Relaxed structures: I41md NbAs(001) on Pnma GaO2H(100)

6 cells of NbAs(001) on 5 of GaO2H(100), with [2-10] along [02-1]; the film is strained by −3.3% and −3.9% in the plane and +4.1% along its normal. The learned potential PET-MAD placed the film on the substrate, for up to three pairs of terminations. DFT then relaxed up to 6 Å on each side of the interface, with the rest of the substrate held and the rest of the film rigid, and the same atoms of each slab alone.

The interface (24 As, 40 Ga, 40 H, 24 Nb and 80 O atoms), relaxed in r2SCAN+rVV10:
208
Lattice="-5.936 4.4792 0 -2.968 -8.9584 0 0 0 44.8" pbc="T T F"
O -8.161 -3.882 7.168
O -5.193 -3.882 7.168
O -2.225 -3.882 7.168
O -5.193 0.598 7.168
O -2.225 0.598 7.168
H -8.161 -2.917 7.336
H -5.193 -2.918 7.336
H -2.225 -2.918 7.336
H -5.193 1.562 7.336
H -2.225 1.562 7.336
Ga -6.679 -4.708 8.162
Ga -3.711 -4.708 8.162
Ga -6.679 -0.228 8.162
Ga -3.711 -0.228 8.162
Ga -0.743 -0.229 8.162
O -5.195 -5.916 8.542
O -2.227 -5.916 8.542
O -5.195 -1.436 8.542
O -2.227 -1.436 8.542
O -5.195 3.043 8.542
O -3.712 -8.104 9.718
O -6.68 -3.625 9.718
O -3.712 -3.625 9.718
O -6.68 0.855 9.718
O -3.712 0.855 9.718
Ga -5.196 -6.961 10.162
Ga -8.164 -2.482 10.162
Ga -5.196 -2.482 10.162
Ga -2.228 -2.482 10.162
Ga -5.196 1.997 10.162
H -6.679 -4.894 10.694
H -3.711 -4.894 10.694
H -6.679 -0.415 10.694
H -3.711 -0.415 10.694
H -0.743 -0.415 10.694
O -6.677 -5.842 11.02
O -3.709 -5.842 11.02
O -6.677 -1.363 11.02
O -3.709 -1.363 11.02
O -0.742 -1.363 11.02
O -8.162 -3.127 12.123
O -5.194 -3.127 12.123
O -2.226 -3.127 12.123
O -5.194 1.352 12.123
O -2.226 1.352 12.123
H -8.162 -4.073 12.47
H -5.194 -4.073 12.47
H -2.226 -4.073 12.47
H -5.194 0.406 12.47
H -2.226 0.406 12.47
Ga -3.71 -6.479 12.973
Ga -6.678 -2 12.973
Ga -3.71 -2 12.973
Ga -0.742 -2 12.973
Ga -3.71 2.479 12.973
O -5.194 -5.344 13.464
O -2.226 -5.344 13.464
O -5.194 -0.865 13.464
O -2.226 -0.865 13.464
O -5.194 3.614 13.464
O -3.71 -7.584 14.567
O -6.678 -3.104 14.567
O -3.71 -3.104 14.567
O -6.678 1.375 14.567
O -3.71 1.375 14.567
Ga -8.162 -4.239 15.058
Ga -5.194 -4.239 15.058
Ga -2.226 -4.239 15.058
Ga -5.194 0.24 15.058
Ga -2.226 0.24 15.058
H -3.71 -6.312 15.561
H -6.678 -1.833 15.561
H -3.71 -1.833 15.561
H -0.742 -1.833 15.561
H -3.71 2.646 15.561
O -6.678 -5.367 15.908
O -3.71 -5.367 15.908
O -6.678 -0.887 15.908
O -3.71 -0.887 15.908
O -0.742 -0.887 15.908
O -8.162 -3.592 17.004
O -5.194 -3.592 17.004
O -2.226 -3.592 17.004
O -5.194 0.887 17.004
O -2.226 0.887 17.004
H -5.194 -7.125 17.351
H -8.162 -2.646 17.351
H -5.194 -2.646 17.351
H -2.226 -2.646 17.351
H -5.194 1.833 17.351
Ga -6.678 -4.719 17.854
Ga -3.71 -4.719 17.854
Ga -6.678 -0.24 17.854
Ga -3.71 -0.24 17.854
Ga -0.742 -0.24 17.854
O -5.194 -5.854 18.345
O -2.226 -5.854 18.345
O -5.194 -1.375 18.345
O -2.226 -1.375 18.345
O -5.194 3.105 18.345
O -3.71 -8.094 19.448
O -6.678 -3.614 19.448
O -3.71 -3.614 19.448
O -6.678 0.865 19.448
O -3.71 0.865 19.448
Ga -5.194 -6.959 19.94
Ga -8.162 -2.479 19.94
Ga -5.194 -2.479 19.94
Ga -2.226 -2.479 19.94
Ga -5.194 2 19.94
H -6.678 -4.886 20.442
H -3.71 -4.886 20.442
H -6.678 -0.406 20.442
H -3.71 -0.406 20.442
H -0.742 -0.406 20.442
O -6.678 -5.831 20.789
O -3.71 -5.831 20.789
O -6.678 -1.352 20.789
O -3.71 -1.352 20.789
O -0.742 -1.352 20.789
O -5.188 1.334 21.848
O -8.177 -3.107 21.874
O -5.168 -3.107 21.885
O -2.259 -3.124 21.888
O -2.232 1.351 21.878
H -2.249 0.418 22.241
H -8.146 -4.034 22.256
H -5.178 -4.022 22.257
H -2.251 -4.042 22.27
H -5.209 0.43 22.253
Ga -3.738 -1.953 22.711
Ga -0.742 -1.988 22.702
Ga -3.71 2.5 22.668
Ga -3.694 -6.547 22.801
Ga -6.701 -1.973 22.765
O -2.254 -0.887 23.242
O -5.179 3.576 23.207
O -5.165 -5.439 23.328
O -2.252 -5.372 23.379
O -5.222 -0.908 23.39
O -6.676 -3.289 24.122
O -3.765 1.299 24.196
O -6.671 1.372 24.206
O -3.661 -7.805 24.274
O -3.729 -3.118 24.345
Ga -8.065 -4.374 24.881
Ga -2.194 0.098 24.9
Ga -5.252 -4.451 24.971
Ga -2.14 -4.193 24.997
H -3.842 -2.41 25.038
H -3.624 1.893 24.969
Ga -5.31 0.191 25.054
H -0.884 -2.077 25.25
H -3.115 -6.723 25.305
H -6.495 -2.487 25.256
O -1.161 -1.343 25.926
O -3.586 -0.854 25.937
O -2.954 -6.074 26.055
O -6.134 -2.154 26.153
O -2.477 1.47 26.262
Nb -2.636 -2.112 27.434
Nb -7.097 -0.781 27.365
Nb -5.632 3.702 27.44
Nb -5.69 -3.655 27.549
Nb -4.096 0.7 27.493
Nb -4.23 -6.639 27.57
As -3.395 -4.339 28.51
As -6.353 1.455 28.504
As -6.447 -5.913 28.599
As -7.945 -3.028 28.581
As -4.881 -1.467 28.616
As -1.843 0.016 28.658
Nb -2.705 -5.937 30.534
Nb -7.139 -4.452 30.576
Nb -4.175 -2.969 30.572
Nb -1.19 -1.502 30.572
Nb -5.646 0.034 30.551
Nb -2.694 1.514 30.576
As -3.433 -8.188 31.632
As -4.905 -5.209 31.627
As -1.945 -3.721 31.625
As -6.412 -2.204 31.624
As -3.419 -0.735 31.632
As -4.916 2.263 31.637
Nb -6.399 -5.949 33.635
Nb -3.431 -4.456 33.635
Nb -7.883 -2.963 33.635
Nb -4.915 -1.47 33.635
Nb -1.947 0.023 33.635
Nb -6.399 1.516 33.635
As -4.174 -6.697 34.681
As -5.658 -3.711 34.681
As -2.69 -2.218 34.681
As -7.142 -0.725 34.681
As -4.174 0.768 34.681
As -5.658 3.754 34.681
Nb -3.434 -8.192 36.677
Nb -4.918 -5.206 36.677
Nb -1.95 -3.713 36.677
Nb -6.402 -2.22 36.677
Nb -3.434 -0.727 36.677
Nb -4.918 2.26 36.677
As -2.694 -5.953 37.706
As -7.146 -4.46 37.706
As -4.178 -2.967 37.706
As -1.21 -1.474 37.706
As -5.662 0.019 37.706
As -2.694 1.512 37.706

The strained slab of I41md NbAs(001) alone (24 As and 24 Nb atoms), relaxed in r2SCAN+rVV10:
48
Lattice="-5.936 4.4792 0 -2.968 -8.9584 0 0 0 23.04" pbc="T T F"
Nb -4.212 -6.65 6.433
Nb -5.695 -3.664 6.433
Nb -2.727 -2.171 6.433
Nb -7.179 -0.678 6.433
Nb -4.212 0.816 6.433
Nb -5.695 3.801 6.433
As -6.437 -5.903 7.396
As -3.469 -4.41 7.396
As -7.921 -2.917 7.395
As -4.953 -1.424 7.395
As -1.985 0.069 7.395
As -6.438 1.562 7.396
Nb -2.727 -5.904 9.378
Nb -7.179 -4.41 9.378
Nb -4.211 -2.917 9.377
Nb -1.243 -1.424 9.378
Nb -5.695 0.069 9.378
Nb -2.727 1.562 9.378
As -3.469 -8.143 10.445
As -4.953 -5.157 10.445
As -1.985 -3.664 10.445
As -6.437 -2.171 10.445
As -3.469 -0.678 10.445
As -4.953 2.308 10.445
Nb -6.437 -5.903 12.439
Nb -3.469 -4.41 12.439
Nb -7.921 -2.917 12.439
Nb -4.953 -1.424 12.439
Nb -1.985 0.069 12.439
Nb -6.437 1.562 12.439
As -4.212 -6.651 13.486
As -5.696 -3.665 13.486
As -2.728 -2.172 13.486
As -7.18 -0.679 13.486
As -4.212 0.814 13.486
As -5.696 3.8 13.486
Nb -3.472 -8.146 15.482
Nb -4.956 -5.16 15.482
Nb -1.988 -3.667 15.482
Nb -6.44 -2.174 15.482
Nb -3.472 -0.681 15.482
Nb -4.956 2.306 15.482
As -2.732 -5.907 16.511
As -7.184 -4.414 16.511
As -4.216 -2.921 16.511
As -1.248 -1.428 16.511
As -5.7 0.065 16.511
As -2.732 1.558 16.511
